Relaxed structures from a DFT study of the reaction Ga(CH3)2* → GaCH3* + CH3(g) (desorption of a radical) at a surface As atom at the trench's edge on otherwise clean GaAs(001)-β2(2×4)

They can include metastable forms and reference structures, such as a clean host or a free molecule. Learned potentials proposed many of the starting structures, and made any amorphous part.

A slab (As56C3Ga45H33), relaxed in r2SCAN+rVV10 with the first 56 atoms held:
137
Lattice="15.9741 0 0 0 15.9741 0 0 0 27.5" pbc="T T F"
H 0.833 0 6
H 3.16 0 6
H 7.154 0 6
H 8.82 0 6
H 11.147 0 6
H 15.141 0 6
H 3.16 3.994 6
H 4.827 3.994 6
H 7.154 3.994 6
H 11.147 3.994 6
H 12.814 3.994 6
H 15.141 3.994 6
H 0.833 7.987 6
H 3.16 7.987 6
H 7.154 7.987 6
H 8.82 7.987 6
H 11.147 7.987 6
H 15.141 7.987 6
H 3.16 11.981 6
H 4.827 11.981 6
H 7.154 11.981 6
H 11.147 11.981 6
H 12.814 11.981 6
H 15.141 11.981 6
As 1.997 0 6.994
As 5.99 0 6.994
As 9.984 0 6.994
As 13.977 0 6.994
As 1.997 3.994 6.994
As 5.99 3.994 6.994
As 9.984 3.994 6.994
As 13.977 3.994 6.994
As 1.997 7.987 6.994
As 5.99 7.987 6.994
As 9.984 7.987 6.994
As 13.977 7.987 6.994
As 1.997 11.981 6.994
As 5.99 11.981 6.994
As 9.984 11.981 6.994
As 13.977 11.981 6.994
Ga 1.997 1.997 8.406
Ga 5.99 1.997 8.406
Ga 9.984 1.997 8.406
Ga 13.977 1.997 8.406
Ga 1.997 5.99 8.406
Ga 5.99 5.99 8.406
Ga 9.984 5.99 8.406
Ga 13.977 5.99 8.406
Ga 1.997 9.984 8.406
Ga 5.99 9.984 8.406
Ga 9.984 9.984 8.406
Ga 13.977 9.984 8.406
Ga 1.997 13.977 8.406
Ga 5.99 13.977 8.406
Ga 9.984 13.977 8.406
Ga 13.977 13.977 8.406
As 4.012 2.006 9.806
As 11.972 1.967 9.762
As 0.049 2.075 9.762
As 8.005 2.086 9.807
As 8.003 5.905 9.804
As 4.013 5.979 9.81
As 11.971 9.941 9.763
As 4.007 10.007 9.798
As 8.011 10.047 9.808
As 0.049 10.054 9.765
As 8.004 13.897 9.804
As 4.014 13.974 9.808
As 12.046 5.989 9.916
As 15.957 5.952 9.901
As 15.957 13.939 9.898
As 12.049 13.976 9.902
Ga 8.062 0.005 11.066
Ga 4.055 7.999 11.134
Ga 8.098 7.966 11.087
Ga 4.078 0.004 11.16
Ga 12.333 0.072 11.223
Ga 15.781 0.104 11.164
Ga 15.766 8.084 11.172
Ga 12.151 3.879 11.302
Ga 4.1 3.989 11.281
Ga 12.276 8.065 11.265
Ga 12.204 11.872 11.261
Ga 15.911 11.905 11.347
Ga 4.097 11.989 11.28
Ga 8.061 11.972 11.334
Ga 15.898 3.921 11.351
Ga 8.08 4.003 11.358
As 6.078 8.056 12.405
As 10.154 15.961 12.414
As 1.951 0.011 12.454
As 6.092 0.01 12.462
As 10.128 7.914 12.484
As 1.949 7.991 12.47
As 14.074 0.732 12.818
As 14.025 3.27 12.816
As 2.093 3.975 12.768
As 6.067 3.982 12.821
As 10.065 4 12.791
As 14.064 8.721 12.822
As 14.032 11.26 12.814
As 2.089 11.982 12.758
As 6.065 12.003 12.823
As 10.092 11.964 12.763
Ga 2.693 1.84 13.83
Ga 9.503 1.847 13.79
Ga 2.663 6.117 13.808
Ga 2.674 9.849 13.814
Ga 9.49 9.824 13.788
Ga 2.678 14.128 13.804
Ga 9.476 14.107 13.789
Ga 6.059 6.221 13.944
Ga 6.095 1.788 14.113
Ga 6.073 9.819 14.076
Ga 6.084 14.188 14.094
Ga 10.114 6.103 14.17
H 12.583 5.924 14.77
C 11.679 6.107 15.354
As 8.003 6.808 15.369
As 4.146 1.241 15.62
As 8.057 1.237 15.597
As 4.164 6.777 15.553
As 4.141 9.275 15.6
As 8.013 9.289 15.59
As 4.135 14.708 15.6
As 8.039 14.703 15.598
H 11.768 7.072 15.854
H 11.581 5.323 16.107
H 6.116 3.839 16.332
C 6.256 4.246 17.334
Ga 6.528 6.175 17.26
H 7.127 3.756 17.775
H 5.376 4.006 17.931
H 5.971 8.53 18.076
C 6.229 7.591 18.564
H 7.144 7.748 19.14
H 5.425 7.31 19.244

A slab (As56C2Ga45H30, net moment 1 μB), relaxed in r2SCAN+rVV10 with the first 56 atoms held:
133
Lattice="15.9741 0 0 0 15.9741 0 0 0 27.5" pbc="T T F"
H 0.833 0 6
H 3.16 0 6
H 7.154 0 6
H 8.82 0 6
H 11.147 0 6
H 15.141 0 6
H 3.16 3.994 6
H 4.827 3.994 6
H 7.154 3.994 6
H 11.147 3.994 6
H 12.814 3.994 6
H 15.141 3.994 6
H 0.833 7.987 6
H 3.16 7.987 6
H 7.154 7.987 6
H 8.82 7.987 6
H 11.147 7.987 6
H 15.141 7.987 6
H 3.16 11.981 6
H 4.827 11.981 6
H 7.154 11.981 6
H 11.147 11.981 6
H 12.814 11.981 6
H 15.141 11.981 6
As 1.997 0 6.994
As 5.99 0 6.994
As 9.984 0 6.994
As 13.977 0 6.994
As 1.997 3.994 6.994
As 5.99 3.994 6.994
As 9.984 3.994 6.994
As 13.977 3.994 6.994
As 1.997 7.987 6.994
As 5.99 7.987 6.994
As 9.984 7.987 6.994
As 13.977 7.987 6.994
As 1.997 11.981 6.994
As 5.99 11.981 6.994
As 9.984 11.981 6.994
As 13.977 11.981 6.994
Ga 1.997 1.997 8.406
Ga 5.99 1.997 8.406
Ga 9.984 1.997 8.406
Ga 13.977 1.997 8.406
Ga 1.997 5.99 8.406
Ga 5.99 5.99 8.406
Ga 9.984 5.99 8.406
Ga 13.977 5.99 8.406
Ga 1.997 9.984 8.406
Ga 5.99 9.984 8.406
Ga 9.984 9.984 8.406
Ga 13.977 9.984 8.406
Ga 1.997 13.977 8.406
Ga 5.99 13.977 8.406
Ga 9.984 13.977 8.406
Ga 13.977 13.977 8.406
As 4.012 2.004 9.805
As 11.973 1.965 9.76
As 0.048 2.071 9.76
As 8.005 2.087 9.807
As 8.003 5.907 9.805
As 4.013 5.98 9.812
As 11.971 9.943 9.763
As 4.009 10.005 9.801
As 8.01 10.049 9.808
As 0.05 10.055 9.764
As 8.005 13.9 9.804
As 4.014 13.973 9.808
As 12.046 5.99 9.916
As 15.957 5.952 9.902
As 15.957 13.937 9.898
As 12.049 13.976 9.902
Ga 8.061 0.007 11.068
Ga 4.056 7.998 11.142
Ga 8.099 7.968 11.089
Ga 4.08 0.003 11.161
Ga 12.332 0.071 11.224
Ga 15.779 0.101 11.164
Ga 15.766 8.087 11.173
Ga 12.15 3.877 11.299
Ga 15.891 3.917 11.345
Ga 4.098 3.986 11.278
Ga 12.278 8.067 11.264
Ga 12.204 11.874 11.263
Ga 15.911 11.904 11.348
Ga 4.098 11.989 11.28
Ga 8.065 11.976 11.333
Ga 8.08 4.004 11.356
As 6.082 8.059 12.417
As 10.153 15.961 12.415
As 1.95 0.001 12.451
As 6.092 0.018 12.466
As 10.128 7.925 12.483
As 1.95 7.995 12.477
As 14.073 0.731 12.818
As 14.022 3.269 12.815
As 2.086 3.955 12.758
As 6.065 3.983 12.822
As 10.065 4 12.785
As 14.064 8.722 12.824
As 14.032 11.26 12.815
As 2.091 11.979 12.76
As 6.069 12.01 12.82
As 10.093 11.968 12.766
Ga 2.69 1.828 13.826
Ga 9.503 1.85 13.788
Ga 2.668 6.097 13.786
Ga 9.489 9.829 13.796
Ga 2.684 9.851 13.822
Ga 2.679 14.123 13.805
Ga 9.475 14.111 13.793
Ga 6.089 6.218 13.95
Ga 6.094 1.796 14.122
Ga 6.088 9.833 14.077
Ga 6.087 14.193 14.095
Ga 10.125 6.105 14.157
H 12.601 5.912 14.714
C 11.71 6.101 15.316
As 8.032 6.816 15.403
As 4.141 1.237 15.619
As 8.06 1.244 15.598
As 4.164 6.821 15.554
As 4.162 9.309 15.612
As 8.013 9.296 15.603
As 4.136 14.704 15.601
As 8.038 14.709 15.602
H 11.817 7.065 15.815
H 11.623 5.316 16.069
H 5.318 3.792 16.979
Ga 6.255 6.178 17.062
H 7.092 3.754 17.16
C 6.173 4.243 17.487
H 6.055 4.101 18.561

A slab (As56C2Ga45H30, net moment 1 μB), relaxed in r2SCAN+rVV10 with the first 56 atoms held:
133
Lattice="15.9741 0 0 0 15.9741 0 0 0 27.5" pbc="T T F"
H 0.833 0 6
H 3.16 0 6
H 7.154 0 6
H 8.82 0 6
H 11.147 0 6
H 15.141 0 6
H 3.16 3.994 6
H 4.827 3.994 6
H 7.154 3.994 6
H 11.147 3.994 6
H 12.814 3.994 6
H 15.141 3.994 6
H 0.833 7.987 6
H 3.16 7.987 6
H 7.154 7.987 6
H 8.82 7.987 6
H 11.147 7.987 6
H 15.141 7.987 6
H 3.16 11.981 6
H 4.827 11.981 6
H 7.154 11.981 6
H 11.147 11.981 6
H 12.814 11.981 6
H 15.141 11.981 6
As 1.997 0 6.994
As 5.99 0 6.994
As 9.984 0 6.994
As 13.977 0 6.994
As 1.997 3.994 6.994
As 5.99 3.994 6.994
As 9.984 3.994 6.994
As 13.977 3.994 6.994
As 1.997 7.987 6.994
As 5.99 7.987 6.994
As 9.984 7.987 6.994
As 13.977 7.987 6.994
As 1.997 11.981 6.994
As 5.99 11.981 6.994
As 9.984 11.981 6.994
As 13.977 11.981 6.994
Ga 1.997 1.997 8.406
Ga 5.99 1.997 8.406
Ga 9.984 1.997 8.406
Ga 13.977 1.997 8.406
Ga 1.997 5.99 8.406
Ga 5.99 5.99 8.406
Ga 9.984 5.99 8.406
Ga 13.977 5.99 8.406
Ga 1.997 9.984 8.406
Ga 5.99 9.984 8.406
Ga 9.984 9.984 8.406
Ga 13.977 9.984 8.406
Ga 1.997 13.977 8.406
Ga 5.99 13.977 8.406
Ga 9.984 13.977 8.406
Ga 13.977 13.977 8.406
As 4.012 2.005 9.806
As 11.973 1.965 9.76
As 0.047 2.071 9.759
As 8.005 2.087 9.807
As 8.002 5.908 9.805
As 4.013 5.98 9.811
As 11.971 9.944 9.763
As 4.008 10.004 9.801
As 8.01 10.048 9.808
As 0.049 10.055 9.764
As 8.005 13.899 9.804
As 4.015 13.973 9.808
As 12.046 5.99 9.916
As 15.957 5.952 9.902
As 15.956 13.936 9.898
As 12.049 13.976 9.902
Ga 8.061 0.006 11.067
Ga 4.056 7.997 11.142
Ga 8.099 7.968 11.089
Ga 4.079 0.003 11.16
Ga 12.332 0.072 11.224
Ga 15.778 0.101 11.163
Ga 15.768 8.087 11.174
Ga 12.15 3.877 11.298
Ga 15.892 3.917 11.345
Ga 4.098 3.987 11.279
Ga 12.277 8.068 11.263
Ga 12.204 11.874 11.264
Ga 15.911 11.904 11.347
Ga 4.099 11.988 11.28
Ga 8.065 11.975 11.334
Ga 8.079 4.004 11.356
As 6.081 8.058 12.417
As 10.152 15.962 12.416
As 1.95 0.001 12.451
As 6.092 0.015 12.465
As 10.128 7.925 12.483
As 1.95 7.994 12.477
As 14.073 0.732 12.818
As 14.022 3.269 12.814
As 2.086 3.956 12.758
As 6.064 3.985 12.823
As 10.065 4 12.784
As 14.064 8.722 12.822
As 14.032 11.26 12.815
As 2.09 11.978 12.76
As 6.069 12.008 12.821
As 10.092 11.968 12.768
Ga 2.69 1.828 13.826
Ga 9.502 1.851 13.788
Ga 2.667 6.097 13.79
Ga 9.489 9.829 13.797
Ga 2.684 9.851 13.822
Ga 2.679 14.122 13.804
Ga 9.474 14.111 13.794
Ga 6.091 6.22 13.951
Ga 6.094 1.794 14.118
Ga 6.087 9.831 14.078
Ga 6.087 14.192 14.095
Ga 10.125 6.104 14.156
H 12.607 5.959 14.71
C 11.71 6.1 15.316
As 8.033 6.809 15.402
As 4.141 1.236 15.619
As 8.057 1.249 15.599
As 4.166 6.819 15.557
As 4.161 9.308 15.613
As 8.014 9.291 15.603
As 4.135 14.704 15.6
As 8.037 14.713 15.603
H 11.789 7.047 15.85
H 11.643 5.286 16.039
H 5.643 3.743 16.678
Ga 6.26 6.193 17.074
C 6.167 4.255 17.488
H 7.173 3.846 17.581
H 5.616 4.091 18.414
